Relaxed structures from a DFT study of amorphous W4N

They can include metastable forms and reference structures, such as a clean host or a free molecule. Learned potentials proposed many of the starting structures, and made any amorphous part.

A host's cell (20 N and 80 W atoms), relaxed in r2SCAN with forces of up to 0.24 eV/Å left:
100
Lattice="11.2245 0.0589 0.0053 0.0596 11.2545 0.038 0.0074 0.0393 11.508" pbc="T T T"
W 2.347 3.002 0.388
N 7.797 6.915 0.512
W 2.142 0.133 0.56
W 5.812 11.157 0.559
W 6.13 5.654 0.685
W 9.471 5.726 0.693
W 1.496 5.86 0.673
W 6.337 8.439 0.695
W 1.656 8.828 0.729
W 4.001 7.235 1.132
W 8.605 10.554 1.142
W 7.247 1.756 1.274
W 11.04 1.351 1.424
W 9.166 3.306 1.817
W 4.431 1.616 1.873
W 0.38 4.096 2.168
N 4.991 5.629 2.285
W 10.98 7.06 2.295
W 8.284 7.752 2.304
N 10.355 10.971 2.331
N 2.947 0.34 2.435
W 4.179 9.869 2.417
W 3.186 4.718 2.527
N 0.709 8.758 2.577
N 5.97 2.36 2.865
W 6.806 10.138 3.021
W 2.382 7.644 3.062
W 1.476 10.525 3.211
W 2.177 2.117 3.318
W 9.973 9.365 3.447
W 8.958 0.713 3.609
W 5.504 7.305 3.56
W 9.033 5.335 3.736
N 7.493 6.721 3.729
W 7.529 2.817 3.948
N 2.548 5.88 3.984
W 10.856 2.913 4.312
N 3.52 3.48 4.305
N 10.434 7.044 4.316
N 5.209 11.055 4.283
W 0.656 5.566 4.442
W 4.889 1.995 4.639
N 0.218 10.055 4.825
N 4.931 5.963 5.025
W 7.669 8.45 4.974
N 7.816 4.414 5.13
W 0.541 0.717 5.531
W 5.083 9.252 5.463
W 3.299 11.28 5.465
W 3.195 7.032 5.557
W 6.943 11.284 5.566
N 3.031 9.102 5.83
W 2.342 2.728 5.956
W 9.627 10.11 6.027
W 9.275 1.626 6.086
W 4.365 4.35 6.132
W 9.568 4.341 6.177
W 9.792 7.029 6.2
N 7.715 7.059 6.452
W 6.952 3.211 6.573
W 1.247 9.654 6.623
W 5.655 6.787 6.707
W 1.29 5.03 6.857
N 10.858 8.524 6.894
W 4.829 1.725 7.305
W 7.389 8.853 7.607
W 0.235 2.812 7.726
W 2.285 0.669 7.814
W 3.511 8.775 7.872
W 8.067 0.3 7.997
W 7.846 5.844 8.025
W 3.498 5.998 8.142
W 0.916 7.381 8.072
W 5.415 10.509 8.127
W 10.724 0.427 8.295
W 8.865 2.97 8.553
W 5.795 4.3 8.729
W 10 9.249 8.662
W 3.203 3.263 8.774
W 10.228 5.512 8.848
W 1.701 9.931 9.534
W 6.544 1.624 9.603
W 1.395 4.899 9.614
W 5.526 7.203 9.608
N 6.917 5.709 9.954
W 3.775 0.989 10.062
W 1.015 1.672 10.112
W 8.305 7.386 10.096
N 5.59 10.989 10.063
W 2.644 7.427 10.208
W 7.545 9.989 10.174
W 11.058 7.512 10.608
W 9.262 1.452 10.702
W 7.826 4.02 10.779
W 3.848 5.164 10.822
N 9.43 9.062 10.757
W 4.184 9.488 10.838
W 10.746 3.736 10.97
W 10.848 10.514 11.002
W 5.174 3.052 11.188

A host's cell (20 N and 80 W atoms), relaxed in r2SCAN with forces of up to 0.30 eV/Å left:
100
Lattice="11.6266 -0.0855 0.0371 -0.0843 11.1101 -0.0422 0.0358 -0.0413 11.0282" pbc="T T T"
W 2.526 4.471 0.115
N 9.44 4.495 0.073
W 0.759 2.337 0.152
W 9.29 6.591 0.251
W 0.731 6.498 0.538
N 4.256 1.041 0.676
N 6.268 2.927 0.957
W 7.425 1.231 1.08
W 7.77 4.285 1.19
W 4.925 4.463 1.195
N 2.471 9.731 1.236
W 4.34 9.007 1.319
W 6.482 6.842 1.397
W 10.022 0.642 1.496
W 10.557 8.714 1.454
W 10.758 4.193 1.591
W 0.867 11.023 1.64
W 3.041 2.091 1.815
W 7.702 9.548 1.869
W 5.143 0.064 2.478
N 1.805 6.622 2.479
W 1.766 4.47 2.58
W 3.882 6.636 2.651
W 1.54 8.708 2.774
W 11.333 6.517 2.949
W 5.907 2.58 2.986
N 9.303 8.914 3.027
W 8.55 6.867 3.137
W 0.274 2.094 3.162
W 8.953 3.001 3.214
N 9.918 1.138 3.571
W 6.092 8.28 3.643
W 7.807 0.531 3.711
N 2.387 2.584 3.66
W 6.559 5.195 3.731
W 10.772 10.449 3.928
W 2.225 0.272 4.068
W 3.934 4.165 4.077
W 3.682 9.204 4.324
W 11.216 4.317 4.389
N 10.017 6.13 4.375
W 1.87 6.482 4.655
N 5 2.514 4.85
W 8.409 9.172 4.902
W 5.279 0.483 5.013
W 4.717 6.66 5.186
W 8.768 4.726 5.409
N 10.421 9.049 5.432
W 0.913 9.051 5.447
W 7.027 2.676 5.453
W 1.687 3.114 5.464
W 9.872 1.807 5.561
W 7.273 6.938 5.929
N 1.101 5.069 5.952
W 0.683 0.749 6.083
W 10.04 7.176 6.159
W 7.703 0.047 6.457
W 5.703 9.261 6.479
W 4.372 2.855 6.712
W 3.068 8.073 6.737
W 3.247 10.847 6.656
W 3.205 5.219 6.76
W 10.994 4.099 7.013
W 6.327 4.744 7.144
N 0.893 2.62 7.32
W 0.599 6.631 7.258
W 10.193 9.954 7.259
N 9.339 0.834 7.477
W 8.472 2.853 7.772
N 3.75 1.394 7.941
W 5.718 0.781 7.989
W 8.096 8.4 8.046
W 5.154 7.016 8.068
N 0.095 0.072 8.183
W 9.094 5.842 8.158
W 1.261 9.473 8.232
N 6.064 8.814 8.411
W 10.853 1.902 8.473
W 1.863 1.134 8.604
W 1.797 3.884 8.654
N 7.617 4.351 8.737
W 2.356 6.801 9.128
W 4.117 9.334 9.092
W 4.42 4.641 9.202
W 8.27 0.48 9.288
W 10.84 7.786 9.308
W 10.912 4.668 9.688
N 1.187 5.334 9.926
W 3.855 2.255 9.965
W 6.612 2.917 9.955
W 6.781 5.724 9.969
W 11.258 10.83 10.239
W 6.529 8.516 10.394
W 9.123 9.371 10.416
W 5.573 0.007 10.603
W 2.738 -0.014 10.74
W 9.539 2.407 10.727
W 4.282 6.883 10.828
W 1.537 8.743 10.762
N 7.404 10.465 10.947

A host's cell (20 N and 80 W atoms), relaxed in r2SCAN with forces of up to 0.28 eV/Å left:
100
Lattice="11.3667 0.1282 0.0085 0.1255 11.105 -0.0033 0.0066 -0.0016 11.4419" pbc="T T T"
W 9.294 6.905 0.106
W 5.982 9.068 0.138
W 0.969 0.469 0.248
N 10.87 2.033 0.158
W 3.668 7.586 0.158
W 6.423 0.739 0.44
W 9.276 0.76 0.398
W 5.902 5.962 0.374
N 4.336 1.382 0.641
W 11.1 9.294 0.934
W 7.938 4.428 1.009
W 4.835 3.217 1.357
W 1.721 3.648 1.612
W 8.261 9.393 1.551
N 7.89 0.361 1.85
N 11.136 11.104 1.816
N 1.261 5.751 1.949
W 3.472 5.63 1.985
W 2.772 1.293 2.071
W 10.525 5.352 2.123
W 1.683 7.848 2.192
W 11.018 1.991 2.267
N 9.553 3.614 2.272
W 3.755 9.526 2.255
W 5.89 7.829 2.49
W 7.934 2.282 2.564
W 8.373 6.795 2.705
W 5.969 4.978 3.111
N 9.346 8.795 3.051
W 6.45 10.853 3.126
W 1.121 10.669 3.364
N 9.553 1.519 3.599
W 3.574 3.548 3.844
W 10.902 8.121 3.946
W 1.08 5.098 3.997
N 1.625 7.122 4.239
W 3.775 0.293 4.305
W 5.787 2.233 4.342
W 10.103 3.39 4.38
W 3.759 6.467 4.406
W 8.047 9.174 4.637
W 1.379 2.317 4.655
W 5.16 8.932 4.72
W 2.446 8.913 4.878
W 7.569 4.094 4.958
W 6.731 6.816 5.041
W 8.303 1.314 5.121
W 9.673 5.967 5.053
W 5.154 4.611 5.948
W 11.038 9.733 5.921
N 9.695 11.106 5.864
W 6.207 0.087 6.059
W 1.71 0.119 6.21
W 1.028 6.833 6.187
W 2.508 4.574 6.339
W 3.875 2.002 6.407
W 10.818 1.516 6.474
W 11.349 4.279 6.669
W 4.043 7.231 6.833
W 4.225 10.016 6.84
N 10.602 6.135 6.882
W 9.241 7.776 6.946
W 8.896 3.342 7.102
W 6.729 8.606 7.199
W 6.39 2.682 7.336
W 7.451 5.66 7.289
N 11.337 8.374 7.372
W 8.564 0.229 7.731
N 4.892 0.723 7.701
W 1.843 9.017 7.739
W 1.633 2.333 7.868
W 3.865 3.887 8.471
N 10 10.045 8.741
W 3.06 0.182 8.836
W 9.957 5.685 8.793
W 0.306 11.014 8.774
W 5.441 5.966 8.907
W 10.405 2.602 8.994
W 2.483 6.711 9.05
W 6.14 10.809 9.09
W 4.331 8.684 9.226
N 0.458 6.38 9.318
W 1.059 4.447 9.39
W 10.944 8.329 9.435
W 7.62 7.533 9.463
N 1.43 1.231 9.697
W 8.019 1.828 9.747
W 7.913 4.615 9.79
N 6.05 1.483 10.013
W 8.714 10.027 10.223
W 5.694 3.394 10.284
N 5.632 7.434 10.371
W 2.975 2.276 10.68
W 1.759 9.157 10.65
W 3.416 4.913 10.893
N 1.559 3.673 11.121
W 10.458 3.966 11.252
N 7.976 8.46 11.267
W 3.91 10.711 11.347
W 0.736 6.521 11.422
